Relaxed surfaces of Ac5Si4 (Pnma)

Miller indices refer to the conventional cell with roughly a = 8.3 Å, b = 16.0 Å, c = 8.4 Å. A slab's termination, or an adsorbate's site, needn't be the most stable one. Unless it was free, the lattice is the bulk crystal's, which may come from another functional.

A (010) slab (20 Ac and 16 Si atoms, net moment 3.3 μB), relaxed in r2SCAN:
36
Lattice="8.3993 0 0 0 8.4681 0 0 0 30.4178" pbc="T T F"
Si 1.811 4.251 8.122
Si 6.01 8.451 8.122
Ac 0.28 1.567 8.877
Ac 4.48 2.667 8.877
Ac 7.554 5.786 8.895
Ac 3.354 6.916 8.895
Si 2.705 0.951 11.106
Si 6.904 3.283 11.106
Si 5.121 5.104 11.096
Si 0.921 7.598 11.096
Ac 6.074 0.015 11.214
Ac 1.874 4.219 11.214
Ac 7.473 5.587 13.388
Ac 3.274 7.115 13.388
Ac 0.302 1.483 13.521
Ac 4.501 2.751 13.521
Si 1.93 4.467 14.486
Si 6.13 8.236 14.486
Si 2.269 0.233 15.932
Si 6.469 4.002 15.932
Ac 3.898 5.717 16.897
Ac 8.098 6.985 16.897
Ac 5.125 1.353 17.03
Ac 0.926 2.881 17.03
Ac 6.525 4.25 19.204
Ac 2.326 8.453 19.204
Si 7.478 0.87 19.322
Si 3.279 3.364 19.322
Si 1.495 5.185 19.312
Si 5.695 7.517 19.312
Ac 5.045 1.552 21.523
Ac 0.845 2.682 21.523
Ac 3.919 5.801 21.541
Ac 8.119 6.901 21.541
Si 2.389 0.017 22.296
Si 6.589 4.217 22.296

A (110) slab (40 Ac and 32 Si atoms, net moment 4.3 μB), relaxed in r2SCAN:
72
Lattice="8.4681 0 0 0 18.1916 0 0 0 31.7321" pbc="T T F"
Ac 1.093 10.599 8.665
Ac 4.583 8.366 8.858
Si 7.599 8.02 9.03
Ac 6.691 4.857 9.133
Si 1.434 7.632 9.443
Ac 2.816 14.168 9.687
Si 4.741 2.521 9.931
Si 3.886 11.222 10.068
Ac 2.744 4.819 10.21
Ac 7.035 0.672 10.363
Si 8.407 12.75 10.492
Si 0.127 3.395 10.946
Si 4.937 16.189 11.093
Ac 2.825 0.4 11.459
Ac 6.777 9.997 11.516
Si 5.138 6.639 11.655
Ac 8.312 15.661 11.766
Ac 8.376 6.555 12.068
Ac 5.618 13.193 12.112
Ac 2.9 8.93 12.237
Si 3.144 15.358 12.623
Ac 5.752 3.457 12.829
Ac 1.563 12.389 13.176
Si 8.152 0.385 13.339
Si 3.347 5.85 13.251
Ac 1.263 3.083 13.872
Si 0.255 9.29 13.881
Ac 5.572 17.054 14.135
Si 4.554 10.862 14.152
Si 3.864 1.475 14.52
Si 7.704 14.27 14.69
Ac 5.754 7.668 14.935
Ac 1.506 16.69 15.199
Si 7.399 4.753 15.447
Ac 4.297 13.827 15.651
Ac 1.307 6.978 15.845
Ac 7.161 11.213 15.887
Ac 4.171 4.365 16.082
Si 1.069 13.439 16.285
Ac 6.962 1.501 16.533
Ac 2.714 10.523 16.797
Si 0.764 3.922 17.042
Si 4.604 16.716 17.212
Ac 2.896 1.138 17.597
Si 3.914 7.329 17.58
Si 8.213 8.902 17.851
Ac 7.205 15.109 17.86
Si 0.316 17.807 18.393
Si 5.121 12.342 18.481
Ac 6.905 5.803 18.557
Ac 2.716 14.735 18.903
Si 5.324 2.834 19.109
Ac 5.568 9.262 19.495
Ac 2.85 4.999 19.62
Ac 0.092 11.637 19.664
Ac 0.156 2.53 19.966
Si 3.33 11.553 20.077
Ac 1.691 8.194 20.216
Ac 5.643 17.791 20.273
Si 3.531 2.002 20.639
Si 8.341 14.797 20.786
Si 0.061 5.442 21.24
Ac 1.433 17.52 21.369
Ac 5.724 13.373 21.522
Si 4.582 6.969 21.665
Si 3.727 15.671 21.802
Ac 5.652 4.023 22.045
Si 7.034 10.559 22.289
Ac 1.777 13.334 22.6
Si 0.869 10.171 22.702
Ac 3.885 9.825 22.874
Ac 7.375 7.592 23.068

A (031) slab (60 Ac and 48 Si atoms, net moment 5.7 μB), relaxed in r2SCAN:
108
Lattice="8.3993 0 0 0 30.0959 0 0 0 29.5205" pbc="T T F"
Ac 3.955 5.545 8.136
Ac 0.245 20.593 8.136
Ac 8.251 6.369 8.698
Si 2.417 8.09 8.748
Ac 4.348 21.417 8.698
Si 1.783 23.137 8.748
Si 3.443 2.559 8.97
Ac 6.484 2.843 8.995
Si 0.757 17.607 8.97
Ac 6.115 17.891 8.995
Ac 7.555 14.135 9.267
Ac 5.044 29.183 9.267
Si 1.587 3.907 9.802
Si 2.613 18.955 9.802
Ac 5.154 8.988 10.14
Ac 7.445 24.036 10.14
Ac 1.049 0.739 10.21
Ac 3.15 15.787 10.21
Si 1.776 13.15 10.305
Si 2.424 28.198 10.305
Ac 1.107 10.243 10.724
Ac 3.093 25.291 10.724
Si 5.759 5.617 10.778
Si 6.84 20.665 10.778
Si 6.677 11.629 10.898
Si 5.922 26.677 10.898
Si 6.445 0.878 11.478
Si 6.154 15.926 11.478
Ac 2.261 6.676 11.559
Si 7.472 7.188 11.65
Ac 1.938 21.724 11.559
Si 5.127 22.236 11.65
Ac 3.982 2.945 12.049
Ac 0.218 17.993 12.049
Ac 4.118 12.652 12.424
Ac 0.082 27.7 12.424
Ac 8.177 3.961 12.557
Ac 4.422 19.009 12.557
Ac 8.372 13.6 13.042
Ac 4.227 28.648 13.042
Si 3.482 9.44 13.127
Si 0.717 24.488 13.127
Si 1.74 0.686 13.277
Si 2.46 15.734 13.277
Ac 6.777 9.908 13.527
Ac 5.822 24.956 13.527
Ac 5.233 6.454 13.917
Ac 7.366 21.502 13.917
Si 1.703 10.929 14.088
Si 2.497 25.977 14.088
Si 2.344 4.992 14.365
Si 1.856 20.04 14.365
Ac 7.229 0.847 14.519
Ac 5.37 15.895 14.519
Ac 1.171 7.804 15.001
Ac 3.029 22.852 15.001
Si 6.055 3.66 15.155
Si 6.544 18.707 15.155
Si 5.902 12.771 15.432
Si 6.697 27.819 15.432
Ac 3.166 2.198 15.603
Ac 1.034 17.246 15.603
Ac 2.577 13.792 15.993
Ac 1.622 28.84 15.993
Si 6.66 7.965 16.244
Si 5.939 23.013 16.244
Si 7.682 14.26 16.393
Si 4.917 29.308 16.393
Ac 4.173 10.1 16.479
Ac 0.027 25.148 16.479
Ac 0.222 4.691 16.964
Ac 3.977 19.739 16.964
Ac 8.317 11.048 17.096
Ac 4.282 26.096 17.096
Ac 4.417 5.707 17.471
Ac 8.182 20.755 17.471
Si 0.927 1.464 17.871
Si 3.272 16.512 17.871
Ac 6.138 1.976 17.961
Si 1.955 7.774 18.043
Ac 6.461 17.024 17.961
Si 2.245 22.822 18.043
Si 2.478 12.071 18.622
Si 1.722 27.119 18.622
Si 2.641 3.035 18.742
Si 1.559 18.083 18.742
Ac 5.307 13.456 18.797
Ac 7.292 28.504 18.797
Si 5.976 10.55 19.216
Si 6.623 25.597 19.216
Ac 7.35 7.913 19.311
Ac 5.249 22.961 19.311
Ac 0.954 14.712 19.381
Ac 3.246 29.76 19.381
Si 6.813 4.744 19.718
Si 5.786 19.792 19.718
Ac 3.355 9.565 20.253
Ac 0.845 24.613 20.253
Ac 1.915 5.809 20.525
Ac 2.284 20.857 20.525
Si 4.956 6.093 20.55
Si 7.642 21.141 20.55
Si 5.982 0.562 20.772
Ac 0.148 2.282 20.822
Si 6.617 15.61 20.772
Ac 4.051 17.33 20.822
Ac 4.444 3.106 21.385
Ac 8.155 18.154 21.385

A (100) slab (40 Ac and 32 Si atoms), relaxed in r2SCAN:
72
Lattice="8.4681 0 0 0 16.1365 0 0 0 32.0282" pbc="T T F"
Ac 2.726 9.741 8.319
Ac 2.726 14.464 8.319
Ac 1.098 1.844 8.828
Ac 1.098 6.224 8.828
Si 4.737 12.102 8.758
Ac 8.064 12.102 9.194
Si 8.329 8.924 9.563
Si 8.329 15.281 9.563
Ac 4.483 4.034 9.767
Si 3.876 0.784 9.87
Si 3.876 7.284 9.87
Si 7.598 4.034 10.094
Si 2.99 12.102 10.478
Ac 5.57 9.957 10.931
Ac 5.57 14.248 10.931
Si 1.324 4.034 11.039
Ac 6.724 1.373 11.634
Ac 6.724 6.695 11.634
Ac 1.407 9.774 12.184
Ac 1.407 14.431 12.184
Si 7.574 12.102 12.629
Ac 2.87 1.776 12.784
Ac 2.87 6.292 12.784
Si 5.123 4.034 13.271
Si 4.493 8.834 13.734
Si 4.493 15.371 13.734
Ac 4.201 12.102 13.807
Ac 8.336 4.034 13.851
Si 0.159 0.773 14.107
Si 0.159 7.295 14.107
Si 1.009 12.102 14.58
Si 3.386 4.034 15.089
Ac 7.127 9.916 15.134
Ac 7.127 14.289 15.134
Ac 5.744 1.67 15.742
Ac 5.744 6.398 15.742
Ac 2.724 9.739 16.286
Ac 2.724 14.466 16.286
Ac 1.341 1.847 16.895
Ac 1.341 6.221 16.895
Si 5.082 12.102 16.939
Si 7.459 4.034 17.449
Si 8.309 8.841 17.921
Si 8.309 15.364 17.921
Ac 4.267 4.034 18.221
Ac 0.132 12.102 18.177
Si 3.975 0.766 18.295
Si 3.975 7.303 18.295
Si 3.345 12.102 18.757
Ac 5.598 9.845 19.244
Ac 5.598 14.36 19.244
Si 0.894 4.034 19.399
Ac 7.061 1.706 19.845
Ac 7.061 6.362 19.845
Ac 1.744 9.442 20.394
Ac 1.744 14.763 20.394
Si 7.145 12.102 20.989
Ac 2.898 1.888 21.097
Ac 2.898 6.18 21.097
Si 5.478 4.034 21.55
Si 0.87 12.102 21.934
Si 4.592 8.853 22.158
Si 4.592 15.352 22.158
Ac 3.985 12.102 22.261
Si 0.139 0.856 22.465
Si 0.139 7.212 22.465
Ac 0.404 4.034 22.834
Ac 7.37 9.912 23.2
Ac 7.37 14.293 23.2
Si 3.731 4.034 23.27
Ac 5.742 1.673 23.71
Ac 5.742 6.395 23.71

A (100) slab (40 Ac and 32 Si atoms, net moment 4.6 μB), relaxed in r2SCAN:
72
Lattice="8.4681 0 0 0 16.1365 0 0 0 32.0282" pbc="T T F"
Ac 2.743 9.766 8.292
Ac 2.743 14.438 8.292
Ac 1.129 1.863 8.835
Ac 1.129 6.205 8.835
Si 4.781 12.102 8.766
Ac 8.09 12.102 9.115
Si 8.331 8.933 9.544
Si 8.331 15.272 9.544
Ac 4.485 4.034 9.726
Si 3.889 0.772 9.89
Si 3.889 7.296 9.89
Si 7.605 4.034 10.112
Si 3.017 12.102 10.468
Ac 5.589 9.948 10.919
Ac 5.589 14.257 10.919
Si 1.332 4.034 11.059
Ac 6.739 1.372 11.632
Ac 6.739 6.696 11.632
Ac 1.413 9.763 12.152
Ac 1.413 14.442 12.152
Si 7.596 12.102 12.666
Ac 2.894 1.78 12.792
Ac 2.894 6.288 12.792
Si 5.143 4.034 13.297
Si 4.501 8.835 13.736
Si 4.501 15.37 13.736
Ac 4.204 12.102 13.769
Ac 8.349 4.034 13.853
Si 0.177 0.769 14.107
Si 0.177 7.3 14.107
Si 0.986 12.102 14.537
Si 3.409 4.034 15.115
Ac 7.126 9.909 15.131
Ac 7.126 14.296 15.131
Ac 5.755 1.665 15.759
Ac 5.755 6.404 15.759
Ac 2.713 9.733 16.269
Ac 2.713 14.472 16.269
Ac 1.342 1.841 16.897
Ac 1.342 6.228 16.897
Si 5.059 12.102 16.913
Si 7.482 4.034 17.491
Si 8.291 8.837 17.921
Si 8.291 15.368 17.921
Ac 0.119 12.102 18.175
Si 3.967 0.767 18.292
Ac 4.264 4.034 18.259
Si 3.967 7.302 18.292
Si 3.325 12.102 18.731
Ac 5.574 9.848 19.236
Ac 5.574 14.356 19.236
Si 0.872 4.034 19.362
Ac 7.055 1.694 19.877
Ac 7.055 6.374 19.877
Ac 1.729 9.44 20.396
Ac 1.729 14.764 20.396
Si 7.136 12.102 20.969
Ac 2.879 1.88 21.109
Ac 2.879 6.188 21.109
Si 5.452 4.034 21.56
Si 0.863 12.102 21.916
Si 4.579 8.84 22.138
Si 4.579 15.365 22.138
Ac 3.983 12.102 22.302
Si 0.137 0.865 22.484
Si 0.137 7.204 22.484
Ac 0.378 4.034 22.913
Ac 7.339 9.931 23.193
Ac 7.339 14.273 23.193
Si 3.687 4.034 23.262
Ac 5.725 1.698 23.736
Ac 5.725 6.37 23.736

A (101) slab (40 Ac and 32 Si atoms), relaxed in r2SCAN:
72
Lattice="11.9271 0 0 0 16.1365 0 0 0 27.1648" pbc="T T F"
Ac 10.58 10.084 8.186
Ac 10.58 14.121 8.186
Si 0.948 4.034 8.411
Ac 1.933 12.102 8.587
Ac 7.283 12.102 8.603
Si 1.482 8.871 8.806
Si 1.482 15.333 8.806
Ac 3.092 1.915 9.122
Ac 3.092 6.153 9.122
Si 7.832 8.946 9.143
Si 7.832 15.258 9.143
Ac 10.917 1.69 9.392
Ac 10.917 6.378 9.392
Si 6.086 4.034 9.739
Si 8.439 4.034 9.875
Ac 4.711 9.626 9.903
Ac 4.711 14.578 9.903
Si 10.978 12.102 10.643
Si 1.206 4.034 10.81
Ac 7.185 1.508 11.4
Ac 7.185 6.561 11.4
Si 3.424 12.102 11.677
Si 5.951 12.102 11.698
Ac 1.008 9.727 11.823
Ac 1.008 14.478 11.823
Ac 8.769 9.914 11.935
Ac 8.769 14.29 11.935
Si 4.07 0.739 11.97
Si 4.07 7.33 11.97
Ac 4.291 4.034 12.192
Si 10.48 0.773 12.404
Ac 10.224 4.034 12.359
Si 10.48 7.295 12.404
Si 10.894 12.102 13.108
Ac 1.357 1.819 13.293
Ac 1.357 6.25 13.293
Ac 4.655 9.887 13.871
Ac 4.655 14.318 13.871
Si 7.046 4.034 14.057
Si 7.459 8.841 14.761
Ac 7.715 12.102 14.806
Si 7.459 15.363 14.761
Ac 1.721 12.102 14.973
Ac 9.17 1.846 15.23
Ac 9.17 6.222 15.23
Si 1.942 8.807 15.195
Si 1.942 15.398 15.195
Ac 5.005 1.659 15.341
Ac 5.005 6.409 15.341
Si 0.061 4.034 15.467
Si 2.588 4.034 15.488
Ac 10.754 9.576 15.764
Ac 10.754 14.629 15.764
Si 4.806 12.102 16.355
Si 6.961 4.034 16.522
Ac 1.302 1.558 17.262
Ac 1.302 6.51 17.262
Si 9.5 12.102 17.289
Si 11.853 12.102 17.426
Ac 7.023 9.759 17.773
Ac 7.023 14.446 17.773
Si 10.107 0.878 18.021
Si 10.107 7.19 18.021
Ac 2.92 9.984 18.043
Ac 2.92 14.221 18.043
Si 4.53 0.803 18.359
Si 4.53 7.265 18.359
Ac 4.08 4.034 18.578
Ac 10.657 4.034 18.562
Si 5.064 12.102 18.754
Ac 7.36 2.015 18.979
Ac 7.36 6.053 18.979

A (011) slab (40 Ac and 32 Si atoms, net moment 7.4 μB), relaxed in r2SCAN with the first 30 atoms held:
72
Lattice="8.3993 0 0 0 18.2235 0 0 0 29.9794" pbc="T T F"
Ac 0.285 2.181 12.56
Si 1.922 8.547 12.555
Ac 3.914 11.293 12.56
Si 2.278 17.659 12.555
Si 6.881 5.066 12.969
Si 5.718 14.178 12.969
Ac 4.485 2.743 13.631
Ac 8.114 11.855 13.631
Ac 1.904 5.548 13.887
Ac 2.296 14.66 13.887
Ac 7.462 8.131 14.03
Ac 5.137 17.243 14.03
Si 5.096 5.912 14.581
Si 7.502 15.024 14.581
Ac 3.262 8.849 15.398
Ac 0.938 17.961 15.398
Si 1.922 2.747 15.598
Si 2.278 11.859 15.598
Si 6.478 1.188 15.894
Si 6.121 10.299 15.894
Ac 7.462 4.198 16.094
Ac 5.137 13.309 16.094
Si 0.897 7.135 16.911
Si 3.303 16.247 16.911
Ac 3.262 4.916 17.462
Ac 0.938 14.027 17.462
Ac 6.103 7.499 17.605
Ac 6.496 16.611 17.605
Ac 3.914 1.192 17.861
Ac 0.285 10.303 17.861
Ac 2.822 4.699 7.863
Ac 1.378 13.811 7.863
Ac 7.354 0.524 8.471
Si 5.216 6.508 8.508
Ac 5.245 9.635 8.471
Si 7.383 15.62 8.508
Si 2.975 7.623 8.691
Si 1.224 16.734 8.691
Si 0.672 3.303 9.608
Si 3.528 12.415 9.608
Ac 2.929 0.967 9.903
Ac 1.27 10.079 9.903
Ac 5.945 3.702 9.982
Ac 6.654 12.814 9.982
Ac 0.13 6.49 10.417
Ac 4.07 15.602 10.417
Si 2.611 4.034 11.021
Si 1.589 13.146 11.021
Si 5.975 0.597 11.263
Si 6.623 9.709 11.263
Ac 4.455 7 11.509
Ac 8.144 16.111 11.509
Si 2.656 7.984 18.549
Si 1.544 17.095 18.549
Ac 8.237 1.846 18.727
Ac 4.362 10.958 18.727
Si 6.184 4.516 18.996
Si 6.415 13.627 18.996
Ac 0.401 6.036 20.043
Ac 3.798 15.148 20.043
Si 2.479 3.376 20.186
Si 1.721 12.488 20.186
Si 7.096 8.889 20.325
Si 5.503 18 20.325
Ac 4.441 6.49 20.943
Ac 8.158 15.601 20.943
Si 7.524 0.366 21.41
Ac 2.143 0.506 21.438
Ac 5.397 2.783 21.381
Si 5.075 9.478 21.41
Ac 2.057 9.618 21.438
Ac 7.202 11.895 21.381

A (221) slab (80 Ac and 64 Si atoms, net moment 7.7 μB), relaxed in r2SCAN with the first 62 atoms held:
144
Lattice="18.1916 0 0 -3.878 18.5025 0 0 0 29.7724" pbc="T T F"
Ac 14.64 6.551 12.098
Ac 13.138 12.724 12.195
Si 9.497 17.777 12.359
Si 12.26 4.213 12.527
Ac 5.116 6.604 12.635
Si 14.692 10.008 12.623
Ac 15.077 2.059 12.817
Si 0.114 18.199 12.776
Ac 3.868 12.83 12.853
Ac 8.506 8.279 13.023
Ac 9.856 14.54 13.029
Si 2.877 4.235 13.12
Si 5.431 9.712 13.098
Si 11.436 6.516 13.243
Si 8.882 1.039 13.265
Ac 5.807 2.472 13.34
Ac 0.579 14.713 13.333
Ac -0.764 8.693 13.545
Ac 6.567 16.424 13.51
Si 10.321 11.055 13.587
Si 17.813 0.743 13.74
Ac 9.198 4.147 13.728
Si 2.053 6.539 13.835
Si 0.938 11.476 14.004
Ac -2.703 16.53 14.168
Ac -0.326 4.2 14.264
Ac 7.259 11.984 14.35
Si 12.753 14.96 14.514
Si 3.492 15.511 14.617
Ac 11.795 1.446 14.72
Ac -2.265 12.344 14.751
Ac 12.701 9.158 15.021
Ac 2.518 1.554 15.053
Si 6.943 5.992 15.156
Si 15.874 6.542 15.259
Ac 3.177 9.519 15.423
Ac 10.762 17.303 15.508
Ac 13.138 4.973 15.605
Si 9.497 10.026 15.769
Si 8.382 14.964 15.937
Si 14.692 2.257 16.033
Ac 1.238 17.355 16.045
Si 0.114 10.448 16.186
Ac 11.199 12.81 16.227
Ac 3.868 5.079 16.263
Ac 8.506 0.528 16.432
Ac 9.856 6.789 16.439
Si 5.431 1.961 16.508
Si -1.001 14.986 16.529
Ac 0.579 6.962 16.743
Si 5.004 11.791 16.674
Ac 1.929 13.223 16.75
Si 7.558 17.267 16.653
Ac 6.567 8.672 16.919
Ac 17.428 0.941 16.955
Si 10.321 3.304 16.997
Si 13.935 11.494 17.15
Ac 5.32 14.898 17.137
Si -1.825 17.29 17.245
Si 0.938 3.725 17.414
Ac 15.489 8.778 17.577
Ac 13.987 14.951 17.674
Ac 11.73 16.701 8.012
Si 10.475 3.222 8.593
Ac 16.562 6.232 8.559
Ac 16.709 1.594 8.721
Ac 6.974 6.474 8.732
Ac 14.553 14.217 8.909
Si 14.516 17.435 9.032
Si 0.483 3.796 9.125
Ac 13.453 3.802 9.057
Si 13.523 6.999 9.236
Ac 4.846 14.514 9.23
Si 12.341 12.024 9.283
Ac 14.908 9.894 9.474
Ac 7.82 1.955 9.583
Si 4.174 7.24 9.643
Ac 4.237 3.949 9.743
Ac 8.373 16.134 9.826
Si 8.651 8.766 9.917
Si 2.901 12.131 9.918
Si 11.481 14.287 9.95
Si 5.563 17.424 9.934
Ac 5.746 10.175 10.066
Ac -0.656 16.621 10.076
Si 14.269 0.17 10.214
Ac 10.421 5.717 10.238
Si -0.557 8.616 10.306
Ac 9.292 11.863 10.264
Si 2.066 14.318 10.57
Si 4.681 0.896 10.751
Ac 11.193 1.324 10.945
Si 16.86 4.041 10.871
Ac 1.323 6.103 10.852
Ac 11.736 9.156 10.916
Ac -0.226 11.994 10.903
Si 7.202 4.634 11.154
Ac 2.453 9.398 11.218
Ac 1.46 1.678 11.333
Si 6.996 13.714 11.544
Ac 12.719 16.899 11.695
Si -2.249 14.367 11.757
Ac 3.114 17.262 11.915
Ac 7.321 4.24 17.858
Si 12.685 7.135 18.015
Ac 15.908 4.604 18.077
Si 3.44 7.788 18.228
Ac 12.854 1.322 18.44
Ac 7.983 12.104 18.554
Si 3.233 16.868 18.619
Ac 3.12 1.676 18.828
Ac 10.661 9.509 18.87
Ac -1.301 12.347 18.857
Ac 9.112 15.399 18.92
Si 11.767 17.462 18.902
Si 9.633 2.104 19.022
Si 8.369 7.184 19.202
Ac 1.144 9.639 19.508
Si 10.993 12.887 19.466
Ac 0.015 15.785 19.535
Si 0.044 2.83 19.559
Ac 11.092 4.881 19.697
Ac 4.69 11.327 19.707
Si 4.873 4.079 19.839
Si -1.046 7.216 19.823
Ac 2.063 5.368 19.947
Si 7.534 9.372 19.855
Si 1.784 12.736 19.856
Ac 6.198 17.554 20.029
Si 6.261 14.263 20.129
Ac 6.493 1.045 20.19
Ac 13.719 11.609 20.298
Ac 5.59 6.988 20.542
Si -1.906 9.479 20.49
Si 15.104 14.504 20.537
Si 9.953 17.707 20.647
Si 14.111 4.068 20.74
Ac -3.017 17.7 20.716
Ac 14.074 7.286 20.864
Ac 3.461 15.029 21.04
Ac 15.797 1.406 21.052
Ac 12.065 15.271 21.214
Si -0.039 18.281 21.18
Ac 16.897 4.801 21.76

A (120) slab (40 Ac and 32 Si atoms), relaxed in r2SCAN with the first 36 atoms held:
72
Lattice="8.4681 0 0 0 23.2933 0 0 0 26.1947" pbc="T T F"
Ac 5.578 19.636 10.846
Si 5.035 22.881 10.809
Si 4.465 4.145 10.972
Ac 7.124 2.449 11.14
Ac 6.956 7.42 11.195
Si 7.449 10.786 11.24
Si 0.231 15.535 11.218
Ac 8.45 22.154 11.507
Ac 1.512 18.655 11.59
Ac 5.747 13.724 11.696
Ac 4.216 10.225 11.779
Si 3.215 21.594 12.045
Ac 2.722 1.666 12.091
Ac 2.89 6.637 12.145
Si 4.465 16.844 12.067
Si 0.231 4.941 12.314
Ac 1.344 12.743 12.439
Si 0.801 9.499 12.476
Si 7.667 19.852 13.719
Ac 7.124 16.608 13.755
Si 8.237 1.117 13.881
Ac 5.578 22.714 14.049
Ac 5.747 4.391 14.104
Si 5.253 7.757 14.149
Si 4.003 12.507 14.128
Ac 4.252 19.126 14.416
Ac 2.722 15.626 14.499
Ac 6.956 10.696 14.605
Ac 0.018 7.196 14.688
Si 8.237 13.815 14.976
Si 1.019 18.565 14.955
Ac 1.512 21.931 15
Ac 1.344 3.608 15.055
Si 4.003 1.912 15.223
Ac 2.89 9.714 15.349
Si 3.433 6.47 15.385
Si 7.402 2.412 8.09
Ac 6.888 22.527 8.063
Ac 5.547 5.445 8.231
Si 7.927 7.362 8.263
Ac 4.166 1.917 8.427
Ac 5.95 10.131 8.361
Si 4.044 18.502 8.545
Si 5.344 13.388 8.63
Ac 8.397 13.321 8.766
Ac 2.655 21.352 8.764
Ac 6.813 16.92 8.905
Si 0.879 1.219 9.148
Ac 1.202 4.72 9.09
Ac 1.473 9.556 9.243
Si 8.287 19.958 9.2
Si 4.09 7.952 9.521
Ac 3.015 15.707 9.471
Si 3.294 12.438 9.553
Si 5.174 16.913 16.642
Ac 5.454 13.644 16.723
Si 4.378 21.399 16.674
Si 7.589 4.838 17.047
Si 0.181 9.392 16.995
Ac 6.995 19.795 16.952
Ac 7.266 1.337 17.104
Ac 1.655 12.431 17.29
Ac 5.813 7.999 17.431
Ac 0.071 16.03 17.428
Si 4.424 10.848 17.65
Si 3.125 15.962 17.565
Ac 4.302 4.14 17.768
Ac 2.518 19.219 17.833
Si 0.541 21.989 17.932
Ac 2.921 0.613 17.964
Si 1.066 3.645 18.105
Ac 1.58 6.824 18.131

A (120) slab (40 Ac and 32 Si atoms, net moment 6.8 μB), relaxed in r2SCAN with the first 36 atoms held:
72
Lattice="8.4681 0 0 0 23.2933 0 0 0 26.1947" pbc="T T F"
Ac 5.578 19.636 10.846
Si 5.035 22.881 10.809
Si 4.465 4.145 10.972
Ac 7.124 2.449 11.14
Ac 6.956 7.42 11.195
Si 7.449 10.786 11.24
Si 0.231 15.535 11.218
Ac 8.45 22.154 11.507
Ac 1.512 18.655 11.59
Ac 5.747 13.724 11.696
Ac 4.216 10.225 11.779
Si 3.215 21.594 12.045
Ac 2.722 1.666 12.091
Ac 2.89 6.637 12.145
Si 4.465 16.844 12.067
Si 0.231 4.941 12.314
Ac 1.344 12.743 12.439
Si 0.801 9.499 12.476
Si 7.667 19.852 13.719
Ac 7.124 16.608 13.755
Si 8.237 1.117 13.881
Ac 5.578 22.714 14.049
Ac 5.747 4.391 14.104
Si 5.253 7.757 14.149
Si 4.003 12.507 14.128
Ac 4.252 19.126 14.416
Ac 2.722 15.626 14.499
Ac 6.956 10.696 14.605
Ac 0.018 7.196 14.688
Si 8.237 13.815 14.976
Si 1.019 18.565 14.955
Ac 1.512 21.931 15
Ac 1.344 3.608 15.055
Si 4.003 1.912 15.223
Ac 2.89 9.714 15.349
Si 3.433 6.47 15.385
Si 7.414 2.42 8.09
Ac 6.882 22.523 8.053
Ac 5.545 5.412 8.219
Si 7.909 7.347 8.263
Ac 5.953 10.043 8.314
Ac 4.198 1.93 8.477
Si 4.059 18.492 8.542
Si 5.259 13.237 8.663
Ac 2.673 21.325 8.733
Ac 8.317 13.282 8.794
Ac 6.88 16.967 8.895
Ac 1.205 4.716 9.052
Si 0.882 1.225 9.161
Ac 1.462 9.541 9.218
Si 8.294 19.973 9.204
Si 4.079 7.934 9.532
Ac 3.026 15.693 9.465
Si 3.186 12.424 9.595
Si 5.282 16.927 16.599
Ac 5.442 13.657 16.73
Si 4.389 21.416 16.662
Si 7.586 4.833 17.034
Si 0.174 9.378 16.991
Ac 7.006 19.81 16.977
Ac 7.263 1.341 17.143
Ac 1.588 12.384 17.3
Ac 0.151 16.069 17.401
Ac 5.796 8.026 17.462
Si 3.209 16.114 17.532
Ac 4.27 4.128 17.717
Si 4.409 10.859 17.652
Ac 2.515 19.308 17.881
Si 0.559 22.004 17.932
Ac 2.923 0.645 17.976
Si 1.054 3.637 18.105
Ac 1.586 6.828 18.141
